Relaxed surfaces of Y2O3 (C2/m)

Miller indices refer to the conventional cell with roughly a = 13.9 Å, b = 3.5 Å, c = 8.6 Å, beta = 100.2°. A slab's termination, or an adsorbate's site, needn't be the most stable one. Unless it was free, the lattice is the bulk crystal's, which may come from another functional.

A (20-1) slab (18 O and 12 Y atoms), relaxed in r2SCAN:
30
Lattice="3.4892 0 0 1.7446 10.0768 0 0 0 25.8746" pbc="T T F"
O 3.489 4.169 7.728
O 1.745 7.52 7.758
Y 1.745 5.316 8.37
O 1.745 0.818 8.642
Y 3.489 8.523 8.574
Y 3.489 2.207 8.835
O 1.745 3.616 9.896
O 3.489 6.394 9.952
O 1.745 9.096 10.196
O 3.489 1.731 11.131
Y 1.745 0.306 11.29
Y 3.489 4.038 11.432
Y 1.745 7.227 11.416
O 1.745 5.216 12.256
O 3.489 8.226 12.372
O 1.745 0.615 13.503
O 3.489 3.625 13.618
Y 1.745 4.804 14.442
Y 3.489 1.615 14.459
Y 3.489 8.536 14.585
O 1.745 7.111 14.743
O 1.745 9.823 15.678
O 1.745 2.448 15.923
O 3.489 5.226 15.979
Y 1.745 6.635 17.04
O 3.489 8.024 17.232
Y 1.745 0.318 17.3
Y 3.489 3.526 17.505
O 3.489 1.322 18.117
O 1.745 4.672 18.146

A (401) slab (36 O and 24 Y atoms), relaxed in r2SCAN:
60
Lattice="3.4892 0 0 -1.7446 19.6949 0 0 0 27.0036" pbc="T T F"
O 0 14.013 7.982
O 0 0.699 8.139
O 1.745 7.534 8.443
O 0 11.035 8.416
Y 1.745 12.794 8.596
Y 0 6.305 8.885
O 1.745 4.525 8.991
Y 0 19.428 8.965
Y 0 2.769 9.19
Y 1.745 9.653 9.193
Y 0 15.751 9.287
O 1.745 17.463 9.309
O 1.745 1.706 9.933
O 1.745 14.598 9.964
O 0 9.078 10.517
O 1.745 11.687 10.716
O 0 6.082 11
O 0 19.085 11.258
O 0 3.244 11.385
Y 1.745 4.786 11.719
Y 1.745 17.787 11.682
O 0 16.113 11.797
Y 0 11.027 11.93
Y 1.745 1.571 12.146
Y 1.745 14.288 12.104
Y 0 7.836 12.395
O 1.745 9.403 12.732
O 0 13.153 12.699
O 1.745 6.555 13.125
O 0 1.002 13.375
O 1.745 3.522 13.629
O 1.745 17.663 13.879
O 0 11.066 14.304
O 1.745 14.816 14.271
Y 0 16.383 14.609
Y 0 2.953 14.858
Y 1.745 9.931 14.9
Y 0 13.192 15.074
O 0 8.106 15.207
Y 1.745 6.431 15.321
Y 1.745 19.433 15.285
O 1.745 1.28 15.619
O 0 5.134 15.745
O 0 18.137 16.003
O 1.745 12.531 16.288
O 0 15.141 16.487
O 1.745 9.621 17.04
O 0 2.818 17.07
O 1.745 6.756 17.694
Y 0 8.468 17.717
Y 1.745 1.754 17.813
Y 1.745 14.565 17.811
O 0 -0.001 18.012
Y 0 4.791 18.039
Y 0 17.914 18.119
Y 1.745 11.425 18.408
O 0 13.184 18.588
O 1.745 16.685 18.56
O 1.745 3.825 18.864
O 0 10.206 19.022
